Relaxed crystal structures

CuFeCl4 (P-42c), relaxed in r2SCAN+rVV10:
{"group": "P-42c", "cell": {"a": 5.242, "c": 10.174}, "sites": [["Cu", "2e", 0, 0, 0], ["Fe", "2b", 0.5, 0, 0.25], ["Cl", "8n", 0.2584, 0.2498, 0.1257]]}

CuFe2S3Br (Cm), relaxed in r2SCAN:
{"group": "Cm", "cell": {"a": 7.35, "b": 7.557, "c": 5.33, "beta": 88.13}, "sites": [["Cu", "2a", 0, 0, 0], ["Fe", "4b", 0.2857, 0.2647, 0.5505], ["Br", "2a", 0.2943, 0, 0.2752], ["S", "2a", 0.7805, 0, 0.3016], ["S", "4b", 0.0305, 0.2527, 0.7841]]}

CuFeO(PO4) (C2/c), relaxed in r2SCAN+rVV10:
{"group": "C2/c", "cell": {"a": 7.915, "b": 7.213, "c": 6.986, "beta": 121.35}, "sites": [["Cu", "4a", 0, 0, 0], ["Fe", "4c", 0.25, 0.25, 0], ["P", "4e", 0, 0.3665, 0.25], ["O", "4e", 0, 0.8619, 0.25], ["O", "8f", 0.0913, 0.235, 0.152], ["O", "8f", 0.8313, 0.4852, 0.0748]]}

CuFeO(AsO4) (C2/c), relaxed in r2SCAN+rVV10:
{"group": "C2/c", "cell": {"a": 8.106, "b": 7.419, "c": 7.061, "beta": 121.38}, "sites": [["Cu", "4a", 0, 0, 0], ["Fe", "4c", 0.25, 0.25, 0], ["As", "4e", 0, 0.3659, 0.25], ["O", "4e", 0, 0.8577, 0.25], ["O", "8f", 0.1071, 0.2212, 0.1594], ["O", "8f", 0.8215, 0.4903, 0.0534]]}

CuFe2O2F4 (P42/mnm), relaxed in r2SCAN:
{"group": "P4_2/mnm", "cell": {"a": 4.552, "c": 9.456}, "sites": [["Cu", "2a", 0, 0, 0], ["Fe", "4e", 0, 0, 0.3536], ["O", "4f", 0.2963, 0.2963, 0], ["F", "8j", 0.3017, 0.3017, 0.3189]]}

CuFeVO5 (C2/c), relaxed in r2SCAN:
{"group": "C2/c", "cell": {"a": 7.469, "b": 8.337, "c": 7.203, "beta": 120.63}, "sites": [["Cu", "4a", 0, 0, 0], ["Fe", "4c", 0.25, 0.25, 0], ["V", "4e", 0, 0.4018, 0.25], ["O", "4e", 0, 0.8685, 0.25], ["O", "8f", 0.0404, 0.2834, 0.0855], ["O", "8f", 0.7885, 0.5288, 0.1217]]}

CuFe2O2F4 (P21/c), relaxed in r2SCAN+rVV10:
{"group": "P2_1/n", "cell": {"a": 4.636, "b": 4.651, "c": 9.106, "beta": 92.39}, "sites": [["Cu", "2a", 0, 0, 0], ["Fe", "4e", 0.0428, 0.0357, 0.3223], ["F", "4e", 0.3087, 0.3101, 1.0008], ["O", "4e", 0.3077, 0.3292, 0.3363], ["F", "4e", 0.2884, 0.2545, 0.6789]]}
